Relaxed surfaces of OsSi2P4 (Cc)

Miller indices refer to the conventional cell with roughly a = 6.5 Å, b = 7.3 Å, c = 10.9 Å, beta = 117.3°. A slab's termination, or an adsorbate's site, needn't be the most stable one. Unless it was free, the lattice is the bulk crystal's, which may come from another functional.

A (001) slab (4 Os, 16 P and 8 Si atoms), relaxed in r2SCAN with the first 14 atoms held:
28
Lattice="4.8818 0 0 -0.5121 4.8548 0 0 0 32.2302" pbc="T T F"
P 3.392 0.81 12.02
P 0.446 3.462 12.042
Si 1.556 1.716 13.055
Os 4.866 0.011 13.714
P 2.817 3.081 14.402
Si 0.99 4.087 15.346
P 3.976 1.404 15.38
P 2.624 0.45 16.85
P 0.177 2.654 16.873
Si 3.205 3.574 17.885
Os 1.675 1.833 18.544
P 0.061 0.117 19.232
P 3.154 1.094 20.21
Si 0.742 3.261 20.176
P 4.003 1.958 7.05
P 0.735 3.369 7.564
Si 4.58 0.075 8.158
Os 2.598 3.008 8.832
P 1.107 1.25 9.558
Si 1.778 4.421 10.518
P 4.194 2.262 10.555
P 4.277 2.313 21.696
P 1.836 4.505 21.682
Si 0.494 0.6 22.724
Os 3.332 3.673 23.345
P 1.878 1.805 24.11
Si 0.434 3.447 24.621
P 2.647 0.018 25.189

A (010) slab (6 Os, 24 P and 12 Si atoms), relaxed in r2SCAN:
42
Lattice="6.5317 0 0 -1.5611 9.6602 0 0 0 25.3028" pbc="T T F"
P 4.218 0.786 7.22
Os 4.896 9.616 7.437
Si 0.656 9.282 7.504
P 2.097 3.04 8.7
P 3.035 6.531 8.732
Si 0.366 1.655 8.956
P 4.622 8.048 8.98
P 5.274 3.171 9.069
P 3.706 1.626 9.249
P 1.408 7.934 9.202
Si -0.303 6.578 9.499
Si 1.551 4.083 10.674
P 3.39 5.489 10.719
Os -0.765 4.791 10.796
P 0.907 0.637 10.932
Os 1.664 9.601 10.89
Si 3.992 9.022 10.968
P 5.359 3.076 12.428
P -0.323 6.461 12.444
Si 3.69 1.585 12.509
P 1.304 7.965 12.555
P 2.085 3.135 12.748
Si 2.909 6.415 12.794
P 0.458 1.631 12.859
P 4.579 7.906 12.875
Si 4.772 4.192 14.335
Os 2.445 4.771 14.413
P 0.126 5.468 14.37
Os -1.545 9.621 14.507
P 4.171 0.659 14.583
Si 0.77 8.914 14.628
Si 0.477 1.748 15.804
P 2.189 3.104 16.101
P 2.926 6.456 16.054
P 4.494 8.001 16.234
P 5.402 3.218 16.323
Si -0.414 6.485 16.347
P 3.816 1.701 16.57
P 1.316 7.87 16.603
Si 1.437 4.452 17.799
Os 5.677 4.786 17.866
P 3.437 5.616 18.083

A (011) slab (8 Os, 32 P and 16 Si atoms), relaxed in r2SCAN with the first 28 atoms held:
56
Lattice="6.5317 0 0 -1.5611 12.0823 0 0 0 24.2835" pbc="T T F"
Si 0.435 0.326 10.091
P -0.343 6.405 10.097
Si 4.801 3.34 10.306
Si 4.021 9.371 10.32
P 3.704 0.121 10.42
Si 2.92 6.146 10.385
Os 2.483 3.85 10.723
Os 1.702 9.914 10.693
P 2.09 1.517 11.009
P 1.31 7.579 11.019
P 0.128 4.431 11.096
P -0.653 10.433 11.148
P 5.357 1.333 11.291
P 4.576 7.36 11.274
P 2.923 4.226 12.998
Si 2.139 10.229 12.992
Si 1.535 1.161 13.207
Si 0.755 7.192 13.221
Si -0.346 3.967 13.286
P -1.123 10.024 13.321
Os 5.749 1.671 13.624
Os 4.968 7.734 13.594
P 4.576 5.4 13.92
P 3.795 11.42 13.91
P 3.394 2.252 13.997
P 2.613 8.254 14.049
P 1.31 5.18 14.175
P 0.53 11.236 14.192
Si 3.714 2.471 6.969
P 2.991 8.568 7.093
P 0.429 2.212 7.541
Si 1.464 5.399 7.717
Si -0.377 8.189 7.705
Si 0.701 11.472 7.797
Os -1.522 12.058 7.9
Os -0.75 5.971 7.972
P 5.349 3.613 8.073
P 3.404 6.563 8.078
P 4.576 9.743 8.084
P 4.179 0.552 8.192
P 1.372 9.4 8.336
P 2.12 3.349 8.355
P 6.209 2.042 15.907
Si 5.381 8.025 15.95
Si 2.983 1.774 16.22
Si 4.072 4.949 16.243
P 2.171 7.85 16.219
Si 3.261 11.032 16.235
Os 1.636 5.499 16.362
Os 0.829 11.515 16.378
P 1.355 3.275 16.634
P 0.546 9.296 16.598
P 0.231 0.11 16.872
P -0.563 6.085 16.897
P 4.649 2.915 17.206
P 3.763 8.981 17.214

A (100) slab (8 Os, 32 P and 16 Si atoms), relaxed in r2SCAN with the first 28 atoms held:
56
Lattice="7.257 0 0 0 10.864 0 0 0 24.1282" pbc="T T F"
Si 3.62 1.968 10.094
Si 3.637 7.4 10.094
Si 5.627 4.639 10.277
P 1.612 4.67 10.264
Si 1.63 10.071 10.277
P 5.645 10.102 10.264
Os 0.019 2.987 10.635
Os 7.238 8.419 10.635
P 1.649 1.301 11.061
P 5.613 1.321 11.051
P 3.596 4.016 11.13
P 5.608 6.733 11.061
P 1.644 6.753 11.051
P 3.661 9.448 11.13
Si 7.248 3.462 12.998
Si 0.009 8.894 12.998
P 2.016 0.732 13.168
Si 5.259 0.701 13.181
Si 1.998 6.133 13.181
P 5.241 6.164 13.168
Os 3.647 4.481 13.539
Os 3.61 9.913 13.539
P 0.033 0.078 14.034
P 1.985 2.816 13.955
P 5.277 2.796 13.965
P 7.224 5.51 14.034
P 1.979 8.228 13.965
P 5.272 8.248 13.955
Si 0.028 0.498 7.104
Si 7.229 5.93 7.104
P 5.231 3.103 7.262
P 2.026 8.535 7.262
Si 1.974 3.03 7.733
Si 5.283 8.462 7.733
Os 3.655 1.51 7.865
Os 3.602 6.942 7.865
P 1.913 5.239 8.12
P 5.26 5.198 8.069
P 1.997 10.63 8.069
P 5.344 10.671 8.12
P 7.122 2.46 8.26
P 0.135 7.892 8.26
Si 3.502 5.006 15.895
Si 3.755 10.438 15.895
Si 1.654 2.202 16.148
P 5.616 2.222 16.099
Si 5.603 7.634 16.148
P 1.641 7.654 16.099
Os 0.017 0.422 16.264
Os 7.24 5.854 16.264
P 5.588 4.404 16.668
P 1.669 9.836 16.668
P 1.619 4.322 16.9
P 5.638 9.754 16.9
P 3.692 1.554 16.962
P 3.565 6.986 16.962
